Relaxed structures: P21/m HfS3(001) on I4/mmm Ca4Sb2O(001)

6 cells of HfS3(001) on 5 of Ca4Sb2O(001), with [010] along [2-10]; the film is strained by +2.7% and −2.9% in the plane and +0.7% along its normal. The learned potential PET-MAD placed the film on the substrate, for up to three pairs of terminations. DFT then relaxed up to 6 Å on each side of the interface, with the rest of the substrate held and the rest of the film rigid, and the same atoms of each slab alone.

The interface (60 Ca, 36 Hf, 15 O, 108 S and 30 Sb atoms), relaxed in r2SCAN+rVV10:
249
Lattice="4.679 9.358 0 -9.358 4.679 0 0 0 61.44" pbc="T T F"
Ca 0 0 6.547
Ca -4.679 4.679 6.547
Ca 0 4.679 6.547
Ca -4.679 9.357 6.547
Ca 0 9.357 6.547
Sb -2.343 2.341 6.783
Sb -7.022 7.02 6.783
Sb -2.343 7.02 6.783
Sb 2.336 7.02 6.783
Sb -2.343 11.699 6.783
O -4.679 4.677 9.016
O 0 4.677 9.016
O -4.679 9.356 9.016
O 0 9.356 9.016
O 4.679 9.356 9.016
Ca -4.678 2.338 9.074
Ca 0.001 2.338 9.074
Ca -7.02 4.676 9.073
Ca -2.341 4.676 9.073
Ca 2.338 4.676 9.073
Ca -4.678 7.017 9.074
Ca 0.001 7.017 9.074
Ca -2.341 9.355 9.073
Ca 2.338 9.355 9.073
Ca -4.678 11.696 9.074
Sb -2.34 2.34 11.341
Sb -7.018 7.019 11.341
Sb -2.339 7.019 11.341
Sb 2.34 7.019 11.341
Sb -2.34 11.697 11.341
Ca 0 0 11.763
Ca -4.679 4.679 11.763
Ca 0 4.679 11.763
Ca -4.679 9.358 11.763
Ca 0 9.358 11.763
Ca -2.34 2.34 14.517
Ca -7.018 7.019 14.517
Ca -2.339 7.019 14.517
Ca 2.34 7.019 14.517
Ca -2.34 11.697 14.517
Sb 0 0 14.939
Sb -4.679 4.679 14.939
Sb 0 4.679 14.939
Sb -4.679 9.358 14.939
Sb 0 9.358 14.939
Ca -4.679 2.339 17.203
O -2.34 2.34 17.203
Ca 0 2.34 17.203
Ca -7.018 4.679 17.203
Ca -2.34 4.679 17.203
Ca 2.339 4.679 17.203
O -7.018 7.019 17.203
Ca -4.679 7.019 17.203
O -2.339 7.019 17.203
Ca 0 7.018 17.203
O 2.34 7.019 17.203
Ca -2.34 9.358 17.203
Ca 2.339 9.358 17.203
Ca -4.679 11.697 17.203
O -2.34 11.697 17.203
Sb 0 0 19.467
Sb -4.679 4.679 19.467
Sb 0 4.679 19.467
Sb -4.679 9.358 19.467
Sb 0 9.358 19.467
Ca -2.34 2.34 19.889
Ca -7.018 7.019 19.889
Ca -2.339 7.019 19.889
Ca 2.34 7.019 19.889
Ca -2.34 11.697 19.889
Ca 0 0 22.643
Ca -4.679 4.679 22.643
Ca 0 4.679 22.643
Ca -4.679 9.358 22.643
Ca 0 9.358 22.643
Sb -2.34 2.34 23.065
Sb -7.018 7.019 23.065
Sb -2.339 7.019 23.065
Sb 2.34 7.019 23.065
Sb -2.34 11.697 23.065
O -4.669 4.68 24.995
O -0.008 4.681 25.024
O -4.684 9.347 25.136
O 0.001 9.36 25.073
Ca -0.008 2.372 25.33
Ca -6.968 4.675 25.344
Ca 2.32 4.67 25.312
Ca -4.666 7.005 25.311
Ca -0.012 7.004 25.331
Ca -2.324 9.355 25.314
Ca 2.305 9.364 25.343
Ca -4.678 11.672 25.323
Ca -4.672 2.359 25.356
O -9.354 4.68 25.392
Ca -2.348 4.687 25.353
Sb 2.321 6.995 27.545
Sb -2.356 2.37 27.594
Sb -7.004 7.016 27.551
Sb -2.32 7.056 27.587
Sb -2.34 11.651 27.572
Ca -9.33 4.672 27.939
Ca -4.713 9.335 28.222
Ca -0.038 9.337 28.413
Ca 0.064 4.545 28.609
Ca -4.634 5.083 28.81
S -0.476 0.575 30.899
S -5.115 2.926 30.905
S 0.891 7.711 30.946
S -5.469 6.954 31.041
S -1.887 9.149 30.998
S -3.778 10.027 30.95
S -2.346 1.47 31.097
S 1.277 3.638 31.065
S -6.991 3.833 31.071
S -1.107 4.792 31.144
S -3.131 5.793 31.138
S 2.748 6.787 31.097
Hf -0.552 2.653 32.515
Hf 0.941 5.651 32.541
Hf -3.646 7.921 32.51
Hf -5.174 4.959 32.556
Hf -2.103 11.164 32.641
Hf 2.57 8.805 32.656
S 0.225 9.983 33.449
S -4.444 12.318 33.446
S -2.903 3.716 33.485
S -7.57 6.079 33.464
S -1.32 6.883 33.475
S -6.001 9.2 33.464
S -1.296 1.034 34.444
S -2.907 9.569 34.422
S -5.992 3.366 34.454
S 0.211 4.132 34.457
S -4.429 6.474 34.462
S 1.766 7.23 34.462
Hf -3.669 2.18 35.328
Hf -8.348 4.519 35.328
Hf -2.109 5.299 35.328
Hf -6.788 7.639 35.328
Hf -0.549 8.419 35.328
Hf -5.228 10.758 35.328
S 0.862 1.88 36.909
S -1.963 3.268 36.909
S -3.817 4.22 36.909
S 2.422 5 36.909
S -6.642 5.608 36.909
S -0.404 6.388 36.909
S -2.257 7.339 36.909
S 3.982 8.119 36.909
S -5.083 8.727 36.909
S 1.156 9.507 36.909
S -0.697 10.458 36.909
S -3.523 11.847 36.909
S -1.491 1.077 39.987
S -3.346 2.024 40.001
S -6.17 3.416 39.987
S 0.068 4.196 39.987
S -8.025 4.363 40.001
S -1.786 5.143 40.001
S -4.611 6.536 39.987
S 1.628 7.316 39.987
S -6.465 7.483 40.001
S -0.227 8.263 40.001
S -3.051 9.655 39.987
S -4.906 10.602 40.001
Hf -1.635 3.108 41.577
Hf -6.314 5.447 41.577
Hf -0.075 6.227 41.577
Hf -4.754 8.567 41.577
Hf 1.485 9.347 41.577
Hf -3.194 11.686 41.577
S 0.708 1.942 42.437
S -3.971 4.281 42.437
S 2.268 5.061 42.437
S -2.411 7.401 42.437
S 3.827 8.18 42.437
S -0.851 10.52 42.437
S -2.412 1.548 43.448
S -7.091 3.888 43.448
S -0.852 4.668 43.448
S -5.531 7.007 43.448
S 0.708 7.787 43.448
S -3.971 10.127 43.448
Hf -0.072 0.382 44.311
Hf -4.751 2.721 44.311
Hf 1.488 3.501 44.311
Hf -3.191 5.84 44.311
Hf 3.047 6.62 44.311
Hf -1.632 8.96 44.311
S -0.22 2.421 45.892
S -3.046 3.81 45.892
S -4.899 4.761 45.892
S 1.34 5.541 45.892
S -7.725 6.149 45.892
S -1.486 6.929 45.892
S -3.339 7.88 45.892
S 2.899 8.66 45.892
S -6.165 9.268 45.892
S 0.074 10.048 45.892
S -1.779 11 45.892
S -4.605 12.388 45.892
S -2.574 1.618 48.97
S -4.428 2.565 48.983
S -7.252 3.958 48.97
S -1.014 4.737 48.97
S -9.107 4.904 48.983
S -2.869 5.684 48.983
S -5.693 7.077 48.97
S 0.546 7.857 48.97
S -7.548 8.024 48.983
S -1.309 8.804 48.983
S -4.133 10.196 48.97
S -5.988 11.143 48.983
Hf -2.717 3.649 50.559
Hf -7.396 5.989 50.559
Hf -1.157 6.768 50.559
Hf -5.836 9.108 50.559
Hf 0.402 9.888 50.559
Hf -4.277 12.227 50.559
S -0.375 2.478 51.413
S -5.053 4.818 51.413
S 1.185 5.598 51.413
S -3.494 7.937 51.413
S 2.745 8.717 51.413
S -1.934 11.057 51.413
S -3.493 2.088 52.423
S -8.172 4.427 52.423
S -1.933 5.207 52.423
S -6.612 7.547 52.423
S -0.374 8.326 52.423
S -5.053 10.666 52.423
Hf -1.156 0.92 53.282
Hf -5.835 3.259 53.282
Hf 0.404 4.039 53.282
Hf -4.275 6.379 53.282
Hf 1.964 7.158 53.282
Hf -2.715 9.498 53.282
S 0.549 2.013 54.87
S -1.311 2.951 54.86
S -4.13 4.353 54.87
S 2.108 5.133 54.87
S -5.99 5.29 54.86
S 0.249 6.07 54.86
S -2.571 7.472 54.87
S 3.668 8.252 54.87
S -4.43 8.41 54.86
S 1.809 9.19 54.86
S -1.011 10.591 54.87
S -2.87 11.529 54.86

The strained slab of P21/m HfS3(001) alone (36 Hf and 108 S atoms), relaxed in r2SCAN+rVV10:
144
Lattice="4.679 9.358 0 -9.358 4.679 0 0 0 38.4" pbc="T T F"
S -0.397 0.543 7.272
S -2.261 1.477 7.275
S -5.076 2.883 7.271
S 1.162 3.662 7.271
S -6.94 3.816 7.274
S -0.702 4.596 7.275
S -3.517 6.002 7.271
S 2.722 6.782 7.271
S -5.381 6.936 7.274
S 0.858 7.715 7.275
S -1.957 9.121 7.271
S -3.821 10.055 7.274
Hf -0.548 2.569 8.855
Hf -5.227 4.908 8.855
Hf 1.012 5.688 8.855
Hf -3.667 8.027 8.855
Hf 2.571 8.807 8.855
Hf -2.108 11.147 8.855
S -2.888 3.739 9.713
S -7.567 6.078 9.713
S -1.328 6.858 9.713
S -6.007 9.197 9.713
S 0.232 9.977 9.713
S -4.447 12.317 9.713
S -1.328 1.009 10.728
S -6.007 3.349 10.727
S 0.232 4.128 10.728
S -4.447 6.468 10.728
S 1.792 7.248 10.728
S -2.887 9.587 10.728
Hf -3.667 2.178 11.585
Hf -8.347 4.517 11.585
Hf -2.108 5.297 11.585
Hf -6.787 7.636 11.585
Hf -0.548 8.416 11.585
Hf -5.227 10.756 11.585
S 0.864 1.878 13.166
S -1.962 3.266 13.166
S -3.815 4.217 13.166
S 2.423 4.997 13.166
S -6.641 5.606 13.166
S -0.403 6.385 13.166
S -2.256 7.337 13.166
S 3.983 8.117 13.166
S -5.082 8.725 13.166
S 1.157 9.505 13.166
S -0.696 10.456 13.166
S -3.522 11.844 13.166
S -1.49 1.074 16.244
S -6.169 3.414 16.244
S 0.069 4.194 16.244
S -4.609 6.533 16.244
S 1.629 7.313 16.244
S -3.05 9.653 16.244
S -3.345 2.021 16.258
S -8.024 4.361 16.258
S -1.785 5.141 16.258
S -6.464 7.48 16.258
S -0.226 8.26 16.258
S -4.905 10.6 16.258
Hf -1.634 3.106 17.834
Hf -6.312 5.445 17.834
Hf -0.074 6.225 17.834
Hf -4.753 8.564 17.834
Hf 1.486 9.344 17.834
Hf -3.193 11.684 17.834
S 0.709 1.939 18.694
S -3.97 4.279 18.694
S 2.269 5.059 18.694
S -2.41 7.398 18.694
S 3.829 8.178 18.694
S -0.85 10.517 18.694
S -2.411 1.546 19.705
S -7.09 3.885 19.705
S -0.851 4.665 19.705
S -5.53 7.005 19.705
S 0.709 7.785 19.705
S -3.97 10.124 19.705
Hf -0.071 0.379 20.568
Hf -4.75 2.719 20.568
Hf 1.489 3.498 20.568
Hf -3.19 5.838 20.568
Hf 3.049 6.618 20.568
Hf -1.63 8.957 20.568
S -0.219 2.419 22.149
S -3.045 3.807 22.149
S -4.898 4.758 22.149
S 1.341 5.538 22.149
S -7.723 6.147 22.149
S -1.485 6.926 22.149
S -3.338 7.878 22.149
S 2.901 8.658 22.149
S -6.164 9.266 22.149
S 0.075 10.046 22.149
S -1.778 10.997 22.149
S -4.604 12.385 22.149
S -2.572 1.616 25.227
S -4.427 2.562 25.24
S -7.251 3.955 25.227
S -1.013 4.735 25.227
S -9.106 4.902 25.24
S -2.867 5.682 25.24
S -5.692 7.074 25.227
S 0.547 7.854 25.227
S -7.546 8.021 25.24
S -1.308 8.801 25.24
S -4.132 10.194 25.227
S -5.987 11.141 25.24
Hf -2.716 3.647 26.816
Hf -7.395 5.986 26.816
Hf -1.156 6.766 26.816
Hf -5.835 9.105 26.816
Hf 0.404 9.885 26.816
Hf -4.275 12.225 26.816
S -0.373 2.476 27.67
S -5.052 4.815 27.67
S 1.186 5.595 27.67
S -3.493 7.935 27.67
S 2.746 8.715 27.67
S -1.933 11.054 27.67
S -3.492 2.085 28.68
S -8.171 4.425 28.68
S -1.932 5.205 28.68
S -6.611 7.544 28.68
S -0.372 8.324 28.68
S -5.051 10.664 28.68
Hf -1.155 0.917 29.539
Hf -5.834 3.257 29.539
Hf 0.405 4.037 29.539
Hf -4.274 6.376 29.539
Hf 1.965 7.156 29.539
Hf -2.714 9.495 29.539
S 0.55 2.011 31.127
S -1.31 2.948 31.117
S -4.129 4.35 31.127
S 2.11 5.13 31.127
S -5.988 5.288 31.117
S 0.25 6.068 31.117
S -2.57 7.47 31.127
S 3.669 8.249 31.127
S -4.429 8.407 31.117
S 1.81 9.187 31.117
S -1.01 10.589 31.127
S -2.869 11.527 31.117
